Relaxed point defects in BeCdSi2As4 (I-42m)

Each is one defect in a periodic cell, named by the atoms that it adds and removes. Nearby atoms may have rearranged, and its site needn't be the most stable one. Unless it was free, the lattice is the bulk crystal's, which may come from another functional.

Cd in place of one As atom (As23Be6Cd7Si12, charge +2, atomic moments summing to 0.5 μB), relaxed in r2SCAN:
48
Lattice="2.7573 -8.2719 -5.5833 2.7573 8.2719 -5.5833 8.2719 -2.7573 5.5833" pbc="T T T"
Si 5.593 -2.782 -8.33
As 3.97 -3.977 -6.98
As 7.106 -1.538 -6.964
As 4.024 1.59 -7.003
Cd 5.467 -5.533 -5.574
Cd 5.528 0.006 -5.612
Be 8.248 2.743 -5.584
Be 2.764 2.79 -5.562
Be 8.26 -2.828 -5.533
Cd 11.017 -0.04 -5.53
Cd 5.533 5.529 -5.517
As 4.009 -1.508 -4.191
As 9.47 -1.528 -4.157
As 7.008 1.523 -4.162
As 6.976 -4.045 -4.132
As 12.696 -3.857 -4.092
As 4.025 3.986 -4.144
Cd 3.681 -7.357 -3.903
Si 5.726 -8.4 -2.762
Si 8.302 -5.508 -2.781
Si 2.642 -5.28 -2.806
Si 5.512 -2.717 -2.777
Si 11.016 -2.677 -2.77
Si 2.778 0.015 -2.834
Si 8.262 0.022 -2.793
Si 5.518 2.748 -2.749
As 9.74 -9.743 -1.489
As 1.304 -1.303 -1.482
As 6.783 -6.757 -1.407
As 4.27 -4.248 -1.421
As 9.805 -4.234 -1.422
As 6.777 -1.217 -1.41
As 4.25 1.205 -1.367
As 9.813 1.246 -1.422
As 6.769 4.291 -1.397
Be 10.737 5.207 -0.433
Be 11.019 -5.461 -0.023
Cd 8.271 -2.743 0.006
Be 5.583 0.029 -0.013
Cd 8.371 2.837 -0.011
As 9.716 -6.649 1.334
As 6.746 -4.279 1.382
As 4.398 -1.263 1.366
As 9.805 -1.229 1.396
As 6.819 1.303 1.388
Si 8.229 -5.505 2.75
Si 8.306 0.023 2.748
Si 5.523 -2.797 2.752

Cd in place of one Si atom (As24Be6Cd7Si11, charge -2), relaxed in r2SCAN:
48
Lattice="2.7573 -8.2719 -5.5833 2.7573 8.2719 -5.5833 8.2719 -2.7573 5.5833" pbc="T T T"
Si 5.498 -2.775 -8.382
As 3.98 -3.983 -6.957
As 7.028 -1.544 -7.011
As 3.834 1.382 -6.904
Be 8.256 -2.774 -5.599
Cd 5.497 -0.025 -5.595
Be 2.791 8.194 -5.607
Cd 5.497 -5.531 -5.544
As 4.099 -7.221 -4.262
As 7.018 -3.981 -4.161
As 12.521 -3.996 -4.159
As 9.493 -1.51 -4.195
As 7.041 1.55 -4.233
As 3.978 3.974 -4.195
As 4.017 -1.531 -4.129
Si 5.528 -8.316 -2.849
Cd 2.764 -5.517 -2.789
Si 8.231 -5.541 -2.795
Si 10.971 -2.761 -2.767
Si 2.772 0.002 -2.776
Si 8.3 0.05 -2.83
Si 5.528 2.759 -2.824
Si 8.282 5.515 -2.773
Si 5.556 -2.717 -2.719
As 9.737 -4.283 -1.452
As 9.825 1.259 -1.45
As 9.783 -9.818 -1.351
As 6.712 -6.779 -1.439
As 1.257 -1.266 -1.422
As 6.819 -1.163 -1.424
As 4.294 1.27 -1.414
As 6.758 4.263 -1.405
As 4.439 -4.151 -1.314
Cd 8.255 -8.236 0.004
Be 5.579 -5.467 -0.005
Be 10.991 -5.444 -0.027
Cd 2.782 -2.758 0.014
Cd 8.263 -2.753 0.004
Be 10.963 -0.051 -0.004
Be 5.525 -0.001 -0.015
Cd 8.286 2.724 0
As 9.691 -6.602 1.3
As 4.313 -1.257 1.432
As 6.751 1.224 1.429
As 6.754 -4.255 1.456
As 9.749 -1.227 1.465
Si 8.3 -5.481 2.73
Si 8.242 -0.007 2.851

Cd in place of one Si atom (As24Be6Cd7Si11, charge -1, atomic moments summing to 0.6 μB), relaxed in r2SCAN:
48
Lattice="2.7573 -8.2719 -5.5833 2.7573 8.2719 -5.5833 8.2719 -2.7573 5.5833" pbc="T T T"
Si 5.494 -2.774 -8.381
As 3.978 -3.98 -6.957
As 7.026 -1.542 -7.012
As 3.83 1.395 -6.918
Cd 5.498 -5.526 -5.552
Be 8.259 -2.766 -5.593
Cd 5.494 -0.017 -5.593
Cd 5.537 5.486 -5.562
Be 2.794 8.181 -5.586
As 4.106 -7.215 -4.272
As 7.018 -3.978 -4.175
As 12.52 -4.004 -4.161
As 9.495 -1.505 -4.202
As 7.034 1.544 -4.217
As 3.974 3.966 -4.187
As 4.01 -1.531 -4.131
Si 5.523 -8.326 -2.847
Cd 2.748 -5.509 -2.808
Si 8.244 -5.524 -2.806
Si 10.972 -2.76 -2.779
Si 2.772 0.002 -2.777
Si 8.304 0.047 -2.828
Si 5.522 2.759 -2.814
Si 8.287 5.507 -2.763
Si 5.573 -2.7 -2.734
As 6.696 -6.741 -1.452
As 9.742 -4.272 -1.458
As 9.787 -9.824 -1.352
As 1.266 -1.276 -1.422
As 6.818 -1.158 -1.419
As 4.296 1.256 -1.407
As 9.829 1.252 -1.448
As 6.752 4.266 -1.406
As 4.462 -4.181 -1.344
Cd 8.25 -8.235 -0.004
Be 5.575 -5.464 0.047
Be 10.992 -5.436 -0.034
Cd 8.267 -2.75 0
Be 10.96 -0.056 0.018
Be 5.526 -0.005 0.002
Cd 8.281 2.721 0.001
As 9.677 -6.585 1.281
As 4.32 -1.278 1.424
As 6.748 1.219 1.436
As 6.765 -4.243 1.459
As 9.744 -1.235 1.469
Si 8.292 -5.481 2.737
Si 8.248 -0.008 2.851

Si in place of one Be atom (As24Be5Cd6Si13, charge +2), loosely relaxed in r2SCAN:
48
Lattice="2.7573 -8.2719 -5.5833 2.7573 8.2719 -5.5833 8.2719 -2.7573 5.5833" pbc="T T T"
Si 5.57 -2.778 -8.361
Si 8.319 -0.038 -8.334
Si 5.467 2.803 -8.347
As 4 -3.956 -6.995
As 7.029 -1.511 -6.976
As 4.006 1.515 -6.981
Cd 5.55 -5.48 -5.655
Be 8.256 -2.771 -5.591
Cd 5.508 -0.003 -5.556
Be 8.255 2.742 -5.608
Cd 10.98 0.033 -5.504
Cd 5.547 5.468 -5.506
As 7.02 -3.996 -4.174
As 3.983 -1.525 -4.163
As 9.476 -1.531 -4.172
As 7.031 1.524 -4.176
As 3.984 3.964 -4.167
As 4.073 -6.959 -4.121
As 12.462 -4.063 -4.145
Si 8.274 -5.507 -2.805
Si 5.514 -2.751 -2.791
Si 10.985 -2.706 -2.764
Si 2.796 0.049 -2.824
Si 8.25 -0.006 -2.802
Si 10.971 2.73 -2.816
Si 5.523 2.75 -2.798
Si 8.24 5.465 -2.821
As 9.721 -9.712 -1.45
As 6.764 -6.742 -1.41
As 4.272 -4.275 -1.413
As 9.786 -4.275 -1.416
As 1.313 -1.303 -1.444
As 6.752 -1.241 -1.41
As 4.297 1.232 -1.407
As 9.789 1.209 -1.422
As 6.733 4.283 -1.411
Cd 8.228 2.707 -0.079
Be 11.024 -5.491 -0.018
Cd 8.262 -2.762 -0.012
Be 5.53 -0.01 -0.019
Be 11.026 -0.01 -0.02
As 9.786 -6.714 1.408
As 6.743 -4.283 1.394
As 4.299 -1.231 1.413
As 9.782 -1.24 1.39
As 6.751 1.23 1.416
Si 8.326 0.047 2.757
Si 8.273 -2.751 5.579

Si in place of one Be atom (As24Be5Cd6Si13, charge +1, atomic moments summing to 0.4 μB), loosely relaxed in r2SCAN:
48
Lattice="2.7573 -8.2719 -5.5833 2.7573 8.2719 -5.5833 8.2719 -2.7573 5.5833" pbc="T T T"
Si 5.576 -2.773 -8.356
Si 8.325 -0.05 -8.364
Si 5.457 2.809 -8.377
As 4 -3.958 -6.999
As 7.044 -1.504 -6.98
As 4.011 1.528 -6.986
Si 2.765 -8.26 -5.586
Cd 5.54 -5.486 -5.643
Be 8.262 -2.767 -5.593
Cd 5.512 0 -5.567
Be 8.258 2.744 -5.608
Cd 10.987 0.043 -5.508
Cd 5.556 5.471 -5.509
As 7.022 -3.994 -4.175
As 3.985 -1.523 -4.167
As 9.482 -1.524 -4.174
As 7.032 1.525 -4.174
As 3.989 3.968 -4.167
As 4.071 -6.96 -4.098
As 12.469 -4.056 -4.14
Si 8.266 -5.512 -2.8
Si 5.508 -2.759 -2.789
Si 10.989 -2.7 -2.762
Si 2.792 0.043 -2.818
Si 8.253 -0.005 -2.799
Si 10.963 2.735 -2.829
Si 5.523 2.752 -2.794
Si 8.242 5.455 -2.83
As 9.713 -9.723 -1.449
As 6.753 -6.753 -1.414
As 4.263 -4.286 -1.417
As 9.784 -4.274 -1.421
As 1.304 -1.311 -1.443
As 6.75 -1.245 -1.413
As 4.292 1.232 -1.408
As 9.792 1.213 -1.421
As 6.738 4.285 -1.411
Cd 8.233 2.711 -0.073
Be 11.02 -5.494 -0.017
Cd 8.259 -2.766 -0.002
Be 5.525 -0.015 -0.016
Be 11.029 -0.007 -0.02
As 9.778 -6.704 1.419
As 6.741 -4.284 1.406
As 4.307 -1.242 1.424
As 9.783 -1.236 1.394
As 6.75 1.23 1.416
Si 8.32 0.044 2.767

Si in place of one Cd atom (As24Be6Cd5Si13, charge +2), relaxed in r2SCAN:
48
Lattice="2.7573 -8.2719 -5.5833 2.7573 8.2719 -5.5833 8.2719 -2.7573 5.5833" pbc="T T T"
Si 5.444 -2.753 -8.35
As 3.982 -4.034 -6.994
As 6.962 -1.436 -6.865
As 4.096 1.46 -6.872
Cd 5.524 -5.51 -5.574
Be 2.788 -2.757 -5.644
Si 5.52 0.002 -5.579
Cd 5.494 5.518 -5.575
Be 8.286 -2.747 -5.538
Be 2.745 2.732 -5.541
As 4.077 -1.441 -4.293
As 6.954 1.452 -4.295
As 4.005 -7.039 -4.165
As 7.061 -4.003 -4.174
As 12.549 -4.001 -4.186
As 9.596 -1.52 -4.153
As 3.959 4.034 -4.147
Si 5.526 -8.214 -2.766
Si 2.836 -5.497 -2.785
Si 8.293 -5.528 -2.804
Si 11.054 -2.816 -2.764
Si 5.593 -2.731 -2.819
Si 8.293 -0.052 -2.807
Si 2.743 0.053 -2.828
Si 5.449 2.763 -2.801
Si 8.255 5.51 -2.79
As 9.78 -9.811 -1.409
As 6.786 -6.739 -1.396
As 9.776 -4.29 -1.397
As 4.295 -4.205 -1.434
As 1.27 -1.235 -1.445
As 6.763 -1.228 -1.403
As 4.259 1.231 -1.421
As 9.807 1.209 -1.438
As 6.723 4.274 -1.431
Be 5.494 -5.519 -0.086
Cd 8.332 -8.236 0.006
Cd 8.211 -2.823 0.017
Be 0.02 -0.003 -0.031
Be 5.481 -0.01 -0.003
Cd 8.259 2.734 -0.014
As 9.845 -6.724 1.445
As 6.686 -4.342 1.436
As 9.731 -1.251 1.385
As 4.232 -1.241 1.441
As 6.739 1.22 1.401
Si 8.28 -5.512 2.787
Si 8.236 -0.017 2.783
